Relaxed structures from a DFT study of B2 adsorbed on Rh(211)

They can include metastable forms and reference structures, such as a clean host or a free molecule. Learned potentials proposed many of the starting structures, and made any amorphous part.

A slab (B2Rh72), relaxed in rev-vdW-DF2 with the first 36 atoms held:
74
Lattice="10.4379 0 0 -2.0876 10.227 0 0 0 22.5" pbc="T T F"
Rh 9.394 0.852 6
Rh 7.307 2.557 6
Rh 5.219 4.261 6
Rh 3.131 5.966 6
Rh 1.044 7.67 6
Rh -1.044 9.375 6
Rh 3.479 0 6.778
Rh 1.392 1.704 6.778
Rh -0.696 3.409 6.778
Rh 7.654 5.114 6.778
Rh 5.567 6.818 6.778
Rh 3.479 8.523 6.778
Rh 5.915 0.852 7.556
Rh 3.827 2.557 7.556
Rh 1.74 4.261 7.556
Rh -0.348 5.966 7.556
Rh 8.002 7.67 7.556
Rh 5.915 9.375 7.556
Rh 0 0 8.334
Rh 8.35 1.704 8.334
Rh 6.263 3.409 8.334
Rh 4.175 5.114 8.334
Rh 2.088 6.818 8.334
Rh 0 8.523 8.334
Rh 2.436 0.852 9.112
Rh 0.348 2.557 9.112
Rh 8.698 4.261 9.112
Rh 6.611 5.966 9.112
Rh 4.523 7.67 9.112
Rh 2.436 9.375 9.112
Rh 6.959 0 9.89
Rh 4.871 1.704 9.89
Rh 2.783 3.409 9.89
Rh 0.696 5.114 9.89
Rh -1.392 6.818 9.89
Rh 6.959 8.523 9.89
Rh -1.039 9.381 10.626
Rh 9.38 0.838 10.652
Rh 7.29 2.545 10.652
Rh 5.208 4.247 10.667
Rh 3.123 5.948 10.652
Rh 1.032 7.654 10.652
Rh 1.372 1.681 11.399
Rh 9.716 3.387 11.388
Rh 7.631 5.098 11.401
Rh 5.556 6.791 11.401
Rh 3.463 8.493 11.388
Rh 1.373 10.203 11.399
Rh 8.034 7.709 12.139
Rh 5.902 0.849 12.185
Rh 3.816 2.543 12.189
Rh 1.739 4.248 12.185
Rh -0.355 5.958 12.173
Rh 5.908 9.366 12.173
Rh 8.322 1.7 13.03
Rh 2.089 6.79 13.03
Rh -0.007 8.516 13.032
Rh 8.345 10.219 13.032
Rh 6.264 3.398 13.134
Rh 4.165 5.112 13.134
Rh 2.396 0.804 13.691
Rh 0.267 2.506 13.671
Rh 8.72 4.245 13.706
Rh 4.503 7.688 13.706
Rh 2.402 9.285 13.671
Rh 6.688 6.06 13.754
Rh 0.662 5.047 14.412
Rh -1.373 6.798 14.416
Rh 6.936 8.537 14.416
Rh 4.813 10.18 14.412
Rh 4.815 1.547 14.486
Rh 2.64 3.322 14.486
B 4.63 3.54 14.719
B 5.657 4.797 14.713

A slab (B2Rh72), relaxed in rev-vdW-DF2 with the first 36 atoms held:
74
Lattice="10.4379 0 0 -2.0876 10.227 0 0 0 22.5" pbc="T T F"
Rh 9.394 0.852 6
Rh 7.307 2.557 6
Rh 5.219 4.261 6
Rh 3.131 5.966 6
Rh 1.044 7.67 6
Rh -1.044 9.375 6
Rh 3.479 0 6.778
Rh 1.392 1.704 6.778
Rh -0.696 3.409 6.778
Rh 7.654 5.114 6.778
Rh 5.567 6.818 6.778
Rh 3.479 8.523 6.778
Rh 5.915 0.852 7.556
Rh 3.827 2.557 7.556
Rh 1.74 4.261 7.556
Rh -0.348 5.966 7.556
Rh 8.002 7.67 7.556
Rh 5.915 9.375 7.556
Rh 0 0 8.334
Rh 8.35 1.704 8.334
Rh 6.263 3.409 8.334
Rh 4.175 5.114 8.334
Rh 2.088 6.818 8.334
Rh 0 8.523 8.334
Rh 2.436 0.852 9.112
Rh 0.348 2.557 9.112
Rh 8.698 4.261 9.112
Rh 6.611 5.966 9.112
Rh 4.523 7.67 9.112
Rh 2.436 9.375 9.112
Rh 6.959 0 9.89
Rh 4.871 1.704 9.89
Rh 2.783 3.409 9.89
Rh 0.696 5.114 9.89
Rh -1.392 6.818 9.89
Rh 6.959 8.523 9.89
Rh 9.389 0.829 10.639
Rh 7.307 2.541 10.627
Rh 5.194 4.267 10.62
Rh 3.117 5.957 10.654
Rh 1.037 7.659 10.654
Rh -1.048 9.363 10.653
Rh 1.372 1.68 11.398
Rh 9.712 3.384 11.413
Rh 7.64 5.102 11.393
Rh 5.558 6.787 11.422
Rh 3.466 8.494 11.411
Rh 1.373 10.199 11.401
Rh 5.908 0.835 12.174
Rh 3.812 2.549 12.174
Rh 1.733 4.262 12.177
Rh -0.364 5.959 12.187
Rh 8.001 7.659 12.189
Rh 5.915 9.375 12.195
Rh 6.218 3.4 12.915
Rh 4.143 5.119 13.021
Rh 2.086 6.832 13.046
Rh -2.086 10.217 13.04
Rh 8.392 1.7 13.052
Rh 0.002 8.519 13.054
Rh 2.429 0.828 13.693
Rh 0.383 2.54 13.712
Rh 4.517 7.652 13.709
Rh 2.444 9.387 13.716
Rh 8.769 4.227 13.811
Rh 6.583 5.939 13.839
Rh 2.771 3.362 14.418
Rh 0.71 5.084 14.426
Rh -1.387 6.817 14.438
Rh 6.917 8.477 14.428
Rh 6.963 0.04 14.467
Rh 4.883 1.724 14.477
B 6.976 2.245 14.543
B 6.949 4.08 14.684

A slab (B2Rh72), relaxed in rev-vdW-DF2 with the first 36 atoms held:
74
Lattice="10.4379 0 0 -2.0876 10.227 0 0 0 22.5" pbc="T T F"
Rh 9.394 0.852 6
Rh 7.307 2.557 6
Rh 5.219 4.261 6
Rh 3.131 5.966 6
Rh 1.044 7.67 6
Rh -1.044 9.375 6
Rh 3.479 0 6.778
Rh 1.392 1.704 6.778
Rh -0.696 3.409 6.778
Rh 7.654 5.114 6.778
Rh 5.567 6.818 6.778
Rh 3.479 8.523 6.778
Rh 5.915 0.852 7.556
Rh 3.827 2.557 7.556
Rh 1.74 4.261 7.556
Rh -0.348 5.966 7.556
Rh 8.002 7.67 7.556
Rh 5.915 9.375 7.556
Rh 0 0 8.334
Rh 8.35 1.704 8.334
Rh 6.263 3.409 8.334
Rh 4.175 5.114 8.334
Rh 2.088 6.818 8.334
Rh 0 8.523 8.334
Rh 2.436 0.852 9.112
Rh 0.348 2.557 9.112
Rh 8.698 4.261 9.112
Rh 6.611 5.966 9.112
Rh 4.523 7.67 9.112
Rh 2.436 9.375 9.112
Rh 6.959 0 9.89
Rh 4.871 1.704 9.89
Rh 2.783 3.409 9.89
Rh 0.696 5.114 9.89
Rh -1.392 6.818 9.89
Rh 6.959 8.523 9.89
Rh 7.298 2.546 10.649
Rh -1.062 9.362 10.643
Rh 9.378 0.832 10.655
Rh 5.206 4.247 10.658
Rh 3.122 5.953 10.663
Rh 1.034 7.655 10.657
Rh 1.375 1.683 11.396
Rh 9.724 3.384 11.401
Rh 7.631 5.096 11.404
Rh 5.548 6.796 11.42
Rh 3.466 8.502 11.408
Rh 1.364 10.201 11.399
Rh 5.923 0.882 12.189
Rh 3.835 2.539 12.182
Rh 1.748 4.254 12.18
Rh -0.34 5.957 12.179
Rh 7.98 7.665 12.181
Rh 5.926 9.383 12.245
Rh 0.011 0.033 13.009
Rh 8.371 1.731 13.012
Rh 6.264 3.421 13.045
Rh 4.179 5.093 13.043
Rh 2.084 6.809 13.045
Rh -0.064 8.5 13.004
Rh 2.428 0.841 13.701
Rh 0.358 2.56 13.705
Rh 8.702 4.251 13.704
Rh 6.622 5.947 13.704
Rh 2.323 9.357 13.711
B 4.335 9.827 13.745
Rh 4.505 7.674 13.791
Rh 2.77 3.351 14.421
Rh 0.676 5.06 14.421
Rh 9.044 6.723 14.439
Rh 4.857 1.681 14.457
Rh 7.205 8.567 14.532
B 5.367 9.054 15.015
Rh 7.282 0.8 15.099

A slab (B2Rh72), relaxed in rev-vdW-DF2 with the first 36 atoms held:
74
Lattice="10.4379 0 0 -2.0876 10.227 0 0 0 22.5" pbc="T T F"
Rh 9.394 0.852 6
Rh 7.307 2.557 6
Rh 5.219 4.261 6
Rh 3.131 5.966 6
Rh 1.044 7.67 6
Rh -1.044 9.375 6
Rh 3.479 0 6.778
Rh 1.392 1.704 6.778
Rh -0.696 3.409 6.778
Rh 7.654 5.114 6.778
Rh 5.567 6.818 6.778
Rh 3.479 8.523 6.778
Rh 5.915 0.852 7.556
Rh 3.827 2.557 7.556
Rh 1.74 4.261 7.556
Rh -0.348 5.966 7.556
Rh 8.002 7.67 7.556
Rh 5.915 9.375 7.556
Rh 0 0 8.334
Rh 8.35 1.704 8.334
Rh 6.263 3.409 8.334
Rh 4.175 5.114 8.334
Rh 2.088 6.818 8.334
Rh 0 8.523 8.334
Rh 2.436 0.852 9.112
Rh 0.348 2.557 9.112
Rh 8.698 4.261 9.112
Rh 6.611 5.966 9.112
Rh 4.523 7.67 9.112
Rh 2.436 9.375 9.112
Rh 6.959 0 9.89
Rh 4.871 1.704 9.89
Rh 2.783 3.409 9.89
Rh 0.696 5.114 9.89
Rh -1.392 6.818 9.89
Rh 6.959 8.523 9.89
Rh 9.383 0.837 10.649
Rh 7.291 2.539 10.647
Rh 5.212 4.253 10.641
Rh 3.118 5.947 10.646
Rh 1.031 7.656 10.649
Rh -1.042 9.378 10.632
Rh 1.377 1.681 11.403
Rh 9.714 3.389 11.39
Rh 7.631 5.101 11.4
Rh 5.559 6.792 11.4
Rh 3.466 8.491 11.39
Rh 1.372 10.207 11.403
Rh 5.908 0.842 12.192
Rh 3.806 2.531 12.201
Rh 1.731 4.252 12.192
Rh -0.359 5.969 12.17
Rh 8.021 7.694 12.152
Rh 5.92 9.364 12.17
Rh 8.353 1.696 13.032
Rh 2.079 6.819 13.032
Rh -0.009 8.519 13.031
Rh 8.348 10.218 13.031
Rh 6.331 3.364 13.083
Rh 4.116 5.172 13.082
Rh 2.395 0.802 13.717
Rh 0.299 2.511 13.662
Rh 8.732 4.264 13.711
Rh 4.519 7.704 13.711
Rh 2.401 9.318 13.663
Rh 6.666 6.032 13.806
B 4.489 3.369 14.138
Rh 0.656 5.087 14.417
Rh -1.382 6.794 14.422
Rh 6.933 8.527 14.422
Rh 4.854 10.183 14.417
B 5.544 4.661 14.539
Rh 4.849 1.455 14.602
Rh 2.543 3.336 14.603
